Relaxed structures: Fm-3m Pt(111) on R-3c AlF3(0001)

6 cells of Pt(111) on 2 of AlF3(0001), with [1-21] along [11-20]; the film is strained by −0.5% and −0.5% in the plane and +0.9% along its normal. The learned potential PET-MAD placed the film on the substrate, for up to three pairs of terminations. DFT then relaxed up to 6 Å on each side of the interface, with the rest of the substrate held and the rest of the film rigid, and the same atoms of each slab alone.

The interface (18 Al, 54 F and 36 Pt atoms), relaxed in r2SCAN+rVV10:
108
Lattice="-2.3976 4.1527 0 -7.1927 -4.1527 0 0 0 48" pbc="T T F"
F -2.371 1.571 7.284
Al -2.343 1.439 8.909
F -6.399 -2.195 9.561
F -3.754 -1.42 9.632
F -8.692 -1.428 9.71
F -1.697 0.048 9.669
F -3.857 1.643 9.677
Al -2.476 -1.363 10.707
Al -7.207 -1.459 10.811
F -5.763 -1.04 11.744
F -8.123 -0.228 11.741
F -7.749 -2.789 11.819
F -3.304 -0.188 11.822
F -5.307 1.412 11.782
F -3.36 3.021 11.756
Al -4.786 0.036 12.814
Al -2.408 4.12 12.823
F -4.329 -1.379 13.847
F -1.882 2.746 13.84
F -6.241 -3.057 13.85
F -1.441 0.239 13.886
F -6.237 0.275 13.866
F -3.849 1.143 13.882
Al -4.795 -2.768 14.909
Al -2.398 1.384 14.909
F -5.752 -1.657 15.949
F -7.677 0 15.949
F -2.882 0 15.949
F -5.752 1.657 15.949
F -0.957 1.657 15.949
F -3.354 2.496 15.949
Al -7.193 -1.384 16.989
Al -2.398 -1.384 16.989
F -6.708 -2.768 18.029
F -8.634 -1.112 18.029
F -3.839 -1.112 18.029
F -6.236 -0.272 18.029
F -1.441 -0.272 18.029
F -4.311 1.384 18.029
Al -4.795 0 19.069
Al 0 0 19.069
F -5.28 -1.384 20.109
F -8.149 0.272 20.109
F -3.354 0.272 20.109
F -5.752 1.112 20.109
F -0.956 1.112 20.109
F -2.882 2.768 20.109
Al -4.795 -2.768 21.149
Al -2.398 1.384 21.149
F -6.253 -2.507 22.152
F -3.817 -1.694 22.219
F -8.646 -1.629 22.164
F -6.686 -0.005 22.185
F -1.908 0.01 22.198
F -3.829 1.662 22.232
Al -7.208 -1.393 23.197
Al -2.374 -1.353 23.271
F -7.691 -2.765 24.206
F -5.722 -1.21 24.218
F -3.445 -0.265 24.233
F -8.095 -0.25 24.256
F -3.337 3.09 24.314
F -5.249 1.45 24.424
Al -4.964 -0.063 25.284
Al -7.072 -4.023 25.351
F -1.407 0.388 26.277
F -6.245 -2.96 26.394
F -6.167 0.025 26.45
F -1.929 2.785 26.353
F -3.715 -0.096 26.557
Al -2.666 1.323 27.031
F -4.205 2.159 27.118
Pt -6.842 -1.838 29.238
Pt -4.477 -0.474 29.317
Pt -9.228 -0.433 29.323
Pt -6.859 0.914 29.25
Pt -2.023 0.95 29.339
Pt -4.477 2.345 29.337
Pt -7.45 -3.284 31.619
Pt -5.044 -1.934 31.586
Pt -7.432 -0.535 31.588
Pt -2.655 -0.535 31.62
Pt -5.044 0.854 31.611
Pt -2.655 2.269 31.65
Pt -8.118 -1.918 33.87
Pt -5.71 -0.567 33.854
Pt -0.933 -0.532 33.896
Pt -8.106 0.835 33.862
Pt -3.324 0.825 33.873
Pt -5.713 2.198 33.881
Pt -6.471 -1.948 36.132
Pt -8.868 -0.564 36.132
Pt -4.073 -0.564 36.132
Pt -6.471 0.82 36.132
Pt -1.675 0.82 36.132
Pt -4.073 2.205 36.132
Pt -7.27 -3.333 38.399
Pt -4.872 -1.949 38.399
Pt -7.27 -0.565 38.399
Pt -2.475 -0.565 38.399
Pt -4.872 0.819 38.399
Pt -2.474 2.203 38.399
Pt -8.07 -1.947 40.706
Pt -5.673 -0.562 40.706
Pt -8.07 0.822 40.706
Pt -3.275 0.822 40.706
Pt -5.673 2.206 40.706
Pt -3.275 3.59 40.706

The slab of R-3c AlF3(0001) alone (18 Al and 54 F atoms), relaxed in r2SCAN+rVV10:
72
Lattice="-2.3976 4.1527 0 -7.1927 -4.1527 0 0 0 34.56" pbc="T T F"
F -2.371 1.571 6.537
Al -2.343 1.439 8.162
F -6.399 -2.195 8.814
F -3.754 -1.42 8.885
F -1.697 0.048 8.922
F -3.857 1.643 8.93
F -8.692 -1.428 8.963
Al -2.476 -1.363 9.96
Al -7.207 -1.459 10.064
F -5.763 -1.04 10.997
F -8.123 -0.228 10.994
F -5.307 1.412 11.035
F -3.36 3.021 11.009
F -7.749 -2.789 11.071
F -3.304 -0.188 11.075
Al -4.786 0.036 12.067
Al -2.408 4.12 12.075
F -6.241 -3.057 13.103
F -4.329 -1.379 13.1
F -1.441 0.239 13.138
F -6.237 0.275 13.119
F -3.849 1.143 13.135
F -1.882 2.746 13.093
Al -4.795 -2.768 14.162
Al -2.398 1.384 14.162
F -5.752 -1.657 15.202
F -7.677 0 15.202
F -2.882 0 15.202
F -5.752 1.657 15.202
F -0.957 1.657 15.202
F -3.354 2.496 15.202
Al -7.193 -1.384 16.242
Al -2.398 -1.384 16.242
F -6.708 -2.768 17.282
F -8.634 -1.112 17.282
F -3.839 -1.112 17.282
F -6.236 -0.272 17.282
F -1.441 -0.272 17.282
F -4.311 1.384 17.282
Al -4.795 0 18.322
Al 0 0 18.322
F -5.28 -1.384 19.362
F -8.149 0.272 19.362
F -3.354 0.272 19.362
F -5.752 1.112 19.362
F -0.956 1.112 19.362
F -2.882 2.768 19.362
Al -4.795 -2.768 20.402
Al -2.398 1.384 20.402
F -6.716 0.003 21.445
F -1.889 -0.018 21.421
F -1.458 2.519 21.423
F -6.231 -2.473 21.457
F -3.822 -1.662 21.455
F -3.837 1.621 21.461
Al -7.227 -1.375 22.496
Al -4.762 2.759 22.484
F -7.776 -2.779 23.465
F -8.164 -0.246 23.532
F -3.304 -0.221 23.48
F -3.331 3.026 23.536
F -5.808 -1.061 23.563
F -5.325 1.385 23.567
Al -4.715 -0.023 24.5
Al -7.185 -4.079 24.593
F -1.611 0.113 25.582
F -4.005 1.285 25.599
F -6.518 -2.98 25.655
F -4.464 -1.096 25.733
F -1.911 2.785 25.651
Al -2.471 1.351 26.392
F -2.489 1.296 28.008

The strained slab of Fm-3m Pt(111) alone (36 Pt atoms), relaxed in r2SCAN+rVV10:
36
Lattice="-2.3976 4.1527 0 -7.1927 -4.1527 0 0 0 25.6" pbc="T T F"
Pt -6.537 -1.887 7.13
Pt -8.934 -0.503 7.13
Pt -4.139 -0.503 7.131
Pt -6.536 0.881 7.131
Pt -1.741 0.881 7.13
Pt -4.139 2.266 7.131
Pt -7.33 -3.29 9.424
Pt -4.934 -1.904 9.425
Pt -7.331 -0.521 9.425
Pt -2.536 -0.521 9.424
Pt -4.934 0.865 9.425
Pt -2.535 2.247 9.424
Pt -5.729 -3.301 11.677
Pt -8.127 -1.918 11.677
Pt -3.332 -1.917 11.678
Pt -5.729 -0.533 11.678
Pt -0.934 -0.534 11.677
Pt -3.331 0.851 11.677
Pt -6.518 -1.938 13.934
Pt -8.916 -0.553 13.934
Pt -4.12 -0.553 13.934
Pt -6.518 0.831 13.934
Pt -1.723 0.831 13.934
Pt -4.12 2.215 13.934
Pt -7.317 -3.323 16.202
Pt -4.92 -1.939 16.202
Pt -7.317 -0.554 16.202
Pt -2.522 -0.554 16.202
Pt -4.92 0.83 16.202
Pt -2.522 2.214 16.202
Pt -8.118 -1.936 18.509
Pt -5.72 -0.552 18.509
Pt -8.118 0.832 18.509
Pt -3.323 0.832 18.509
Pt -5.72 2.217 18.509
Pt -3.323 3.601 18.509

The interface (18 Al, 54 F and 36 Pt atoms), relaxed in r2SCAN+rVV10:
108
Lattice="-2.3976 4.1527 0 -7.1927 -4.1527 0 0 0 46.08" pbc="T T F"
F -7.158 1.402 6.788
F -2.073 2.295 6.997
F -3.46 0.077 7.386
Al -2.571 1.254 8.173
Al -4.777 -2.737 8.399
F -6.3 -2.504 9.201
F -6.731 -0.065 9.19
F -3.857 -1.637 9.347
F -1.841 0.026 9.314
F -3.912 1.683 9.285
F -1.513 2.45 9.373
Al -7.271 -1.414 10.327
Al -2.357 -1.341 10.352
F -5.776 -1.108 11.339
F -7.67 -2.777 11.406
F -3.347 -0.256 11.391
F -8.133 -0.234 11.373
F -5.297 1.395 11.369
F -3.332 3.034 11.405
Al -9.582 -0.001 12.439
Al -4.805 0.003 12.416
F -6.236 -3.041 13.47
F -4.311 -1.384 13.47
F -6.236 0.273 13.47
F -1.441 0.272 13.47
F -3.839 1.112 13.47
F -1.913 2.768 13.47
Al -4.795 -2.768 14.51
Al -2.398 1.384 14.51
F -5.752 -1.657 15.55
F -7.677 0 15.55
F -2.882 0 15.55
F -5.752 1.657 15.55
F -0.957 1.657 15.55
F -3.354 2.496 15.55
Al -7.193 -1.384 16.59
Al -2.398 -1.384 16.59
F -6.708 -2.768 17.63
F -8.634 -1.112 17.63
F -3.839 -1.112 17.63
F -6.236 -0.272 17.63
F -1.441 -0.272 17.63
F -4.311 1.384 17.63
Al -4.795 0 18.67
Al 0 0 18.67
F -5.28 -1.384 19.71
F -8.149 0.272 19.71
F -3.354 0.272 19.71
F -5.752 1.112 19.71
F -0.956 1.112 19.71
F -2.882 2.768 19.71
Al -2.381 1.378 20.746
Al -4.814 -2.76 20.765
F -3.825 -1.608 21.713
F -1.819 -0.023 21.734
F -3.838 1.622 21.748
F -6.24 -2.429 21.833
F -6.814 0.025 21.867
F -1.465 2.459 21.88
Al -4.771 2.768 22.754
Al -7.233 -1.383 22.939
F -3.306 -0.153 23.663
F -5.394 1.39 23.702
F -5.799 -0.996 23.943
F -3.358 2.932 23.872
F -7.515 -2.806 24.009
F -8.217 -0.41 24.125
Al -4.653 0.106 24.731
Al -2.579 4.04 25.075
F -1.798 0.297 25.655
F -4.26 -1.17 25.807
F -4.362 1.38 25.825
Pt -9.027 -0.724 27.408
Pt -6.617 -2.193 27.764
Pt -1.773 0.712 27.82
Pt -6.671 0.497 27.946
Pt -4.244 -0.88 28.01
Pt -4.15 2.04 27.957
Pt -8.327 0.486 30.116
Pt -1.129 1.907 30.058
Pt -3.477 3.262 30.133
Pt -5.877 -0.947 30.203
Pt -3.453 0.441 30.199
Pt -5.845 1.802 30.213
Pt -5.082 -2.316 32.443
Pt -7.496 -0.938 32.375
Pt -0.293 0.465 32.38
Pt -2.685 1.858 32.403
Pt -2.685 -0.914 32.453
Pt -5.085 0.461 32.455
Pt -6.691 -2.268 34.682
Pt -4.294 -0.883 34.682
Pt -6.691 0.501 34.682
Pt -1.896 0.501 34.682
Pt -4.294 1.885 34.682
Pt -1.896 3.269 34.682
Pt -5.893 -0.883 36.95
Pt -8.291 0.502 36.95
Pt -3.496 0.502 36.95
Pt -5.893 1.886 36.95
Pt -1.098 1.886 36.95
Pt -3.496 3.27 36.95
Pt -5.093 -2.27 39.257
Pt -7.49 -0.885 39.257
Pt -2.695 -0.885 39.257
Pt -5.093 0.499 39.257
Pt -0.297 0.499 39.257
Pt -2.695 1.883 39.257
